Relaxed point defects in Ti5N4 (P-1)

Each is one defect in a periodic cell, named by the atoms that it adds and removes. Nearby atoms may have rearranged, and its site needn't be the most stable one. Unless it was free, the lattice is the bulk crystal's, which may come from another functional.

Cu in place of one Ti atom (CuN40Ti49), relaxed in r2SCAN:
90
Lattice="6.9063 2.898 -7.1887 3.4115 10.1643 -0.0326 7.7528 2.129 7.1526" pbc="T T T"
Ti 9.04 11.03 -6.158
Ti 7.317 4.763 -5.424
N 8.181 6.594 -5.052
Ti 8.96 8.516 -4.629
N 9.892 10.364 -4.352
N 5.595 5.298 -4.332
Ti 10.728 12.238 -3.967
Ti 6.451 7.143 -3.884
N 8.186 3.971 -3.601
N 7.307 9.069 -3.623
N 12.485 9.057 -3.61
Ti 8.153 11.003 -3.363
Ti 9.03 5.903 -3.347
Ti 13.292 10.988 -3.345
N 5.601 2.68 -2.875
N 9.892 7.758 -2.892
N 14.183 12.816 -2.908
Ti 6.534 4.516 -2.599
Ti 11.713 4.506 -2.601
Ti 5.652 9.621 -2.62
Ti 10.84 9.625 -2.604
N 11.566 11.53 -2.252
N 3.015 1.382 -2.158
N 7.306 6.445 -2.173
N 12.491 6.431 -2.182
Ti 3.868 3.213 -1.784
Ti 8.169 8.279 -1.806
Ti 13.327 8.26 -1.799
Ti 12.444 13.299 -1.806
Ti 10.733 7.038 -1.101
Ti 5.582 7.106 -1.093
Ti 9.9 12.154 -1.108
Ti 15.042 12.165 -1.103
N 11.602 8.876 -0.772
N 15.934 13.978 -0.772
N 7.341 3.821 -0.73
N 2.154 3.861 -0.73
N 6.45 8.931 -0.747
Ti 8.074 5.74 -0.426
Ti 13.265 5.727 -0.436
Ti 2.897 5.774 -0.426
Ti 7.189 10.843 -0.442
Cu 12.878 10.554 -0.172
N 13.337 12.709 -0.054
N 4.739 2.518 -0.016
N 3.854 7.615 -0.035
N 9.034 7.603 -0.039
N 14.22 7.575 -0.045
Ti 10.031 9.473 0.327
Ti 5.698 4.362 0.372
Ti 10.904 4.377 0.373
Ti 15.2 9.413 0.355
Ti 4.807 9.468 0.359
N 2.139 1.215 0.695
N 6.435 6.285 0.683
N 11.622 6.276 0.674
N 15.921 11.337 0.653
N 10.668 11.366 0.687
Ti 8.196 2.97 1.003
Ti 7.307 8.106 1.028
Ti 12.486 8.087 0.995
Ti 3.011 3.034 1.05
Ti 9.895 6.927 1.727
Ti 14.201 12.005 1.707
Ti 5.562 1.87 1.785
Ti 4.716 6.938 1.75
N 6.454 3.677 2.126
N 5.575 8.764 2.112
N 10.761 8.762 2.083
N 15.053 13.824 2.085
Ti 12.409 5.577 2.541
Ti 6.334 10.681 2.547
Ti 11.507 10.686 2.493
Ti 7.219 5.6 2.556
N 8.159 7.448 2.833
N 12.466 12.511 2.791
N 3.853 2.37 2.863
Ti 4.721 4.229 3.306
Ti 9.91 4.197 3.283
Ti 9.022 9.293 3.275
N 10.757 6.132 3.546
N 9.87 11.224 3.537
Ti 7.316 2.984 3.826
Ti 11.61 8.067 3.8
N 12.464 9.912 4.248
N 8.168 4.841 4.275
Ti 9.106 6.685 4.555
N 9.88 8.604 4.983
Ti 10.738 10.432 5.345
Ti 9.032 4.168 6.073

Cu in place of one N atom (CuN39Ti50), relaxed in r2SCAN:
90
Lattice="6.9063 2.898 -7.1887 3.4115 10.1643 -0.0326 7.7528 2.129 7.1526" pbc="T T T"
Ti 9.028 11.012 -6.169
Ti 7.312 4.763 -5.435
N 8.173 6.587 -5.061
Ti 8.946 8.494 -4.652
N 9.894 10.345 -4.373
N 5.593 5.295 -4.328
Ti 10.684 12.275 -4.069
Ti 6.45 7.132 -3.881
N 8.183 3.976 -3.612
N 7.309 9.062 -3.62
Ti 9.032 5.897 -3.357
Ti 8.188 10.994 -3.34
N 5.597 2.687 -2.879
N 9.886 7.688 -2.914
N 14.204 12.831 -2.926
Ti 10.786 9.441 -2.689
Ti 6.546 4.516 -2.597
Ti 11.726 4.501 -2.609
Ti 5.658 9.62 -2.606
N 3.018 1.382 -2.152
N 12.5 6.421 -2.183
N 7.3 6.45 -2.178
Cu 11.623 11.461 -2.137
Ti 3.857 3.222 -1.788
Ti 8.163 8.278 -1.81
Ti 13.343 8.267 -1.824
Ti 9.129 3.372 -1.727
Ti 5.574 7.11 -1.093
Ti 10.762 7.056 -1.091
Ti 15.037 12.157 -1.121
Ti 9.759 12.239 -1.033
N 15.932 13.977 -0.768
N 2.138 3.864 -0.727
N 7.317 3.856 -0.706
N 6.451 8.933 -0.748
N 11.636 8.878 -0.745
Ti 13.269 5.725 -0.44
Ti 2.897 5.77 -0.421
Ti 8.068 5.766 -0.425
Ti 7.18 10.847 -0.434
Ti 12.474 10.745 -0.205
N 14.213 7.571 -0.051
N 4.698 2.55 0.017
N 3.852 7.615 -0.036
N 9.043 7.597 -0.044
N 13.345 12.675 -0.02
Ti 15.166 9.421 0.343
Ti 4.8 9.474 0.334
Ti 10 9.464 0.316
Ti 5.674 4.402 0.393
Ti 10.892 4.354 0.384
N 2.131 1.216 0.695
N 6.438 6.295 0.677
N 11.622 6.256 0.672
N 15.916 11.331 0.652
N 10.737 11.361 0.697
Ti 2.996 3.027 1.047
Ti 8.197 3.026 1.041
Ti 7.314 8.117 0.999
Ti 12.487 8.062 1.028
Ti 4.725 6.945 1.746
Ti 9.907 6.921 1.732
Ti 5.601 1.841 1.769
Ti 14.209 12 1.753
N 6.465 3.669 2.129
N 10.757 8.743 2.099
N 5.588 8.771 2.085
N 15.065 13.815 2.1
Ti 7.247 5.582 2.544
Ti 12.407 5.577 2.537
Ti 6.332 10.682 2.547
Ti 11.538 10.663 2.554
N 3.867 2.366 2.845
N 8.206 7.425 2.794
N 12.471 12.519 2.828
Ti 4.747 4.19 3.282
Ti 9.923 4.194 3.295
Ti 9.051 9.298 3.262
N 5.596 6.14 3.54
N 9.878 11.22 3.542
N 10.769 6.126 3.551
Ti 6.55 8.064 3.735
Ti 7.326 2.981 3.844
Ti 11.617 8.053 3.819
N 8.179 4.832 4.278
N 12.471 9.904 4.265
Ti 9.12 6.677 4.562
N 9.881 8.603 4.983
Ti 10.738 10.43 5.355
Ti 9.029 4.164 6.078
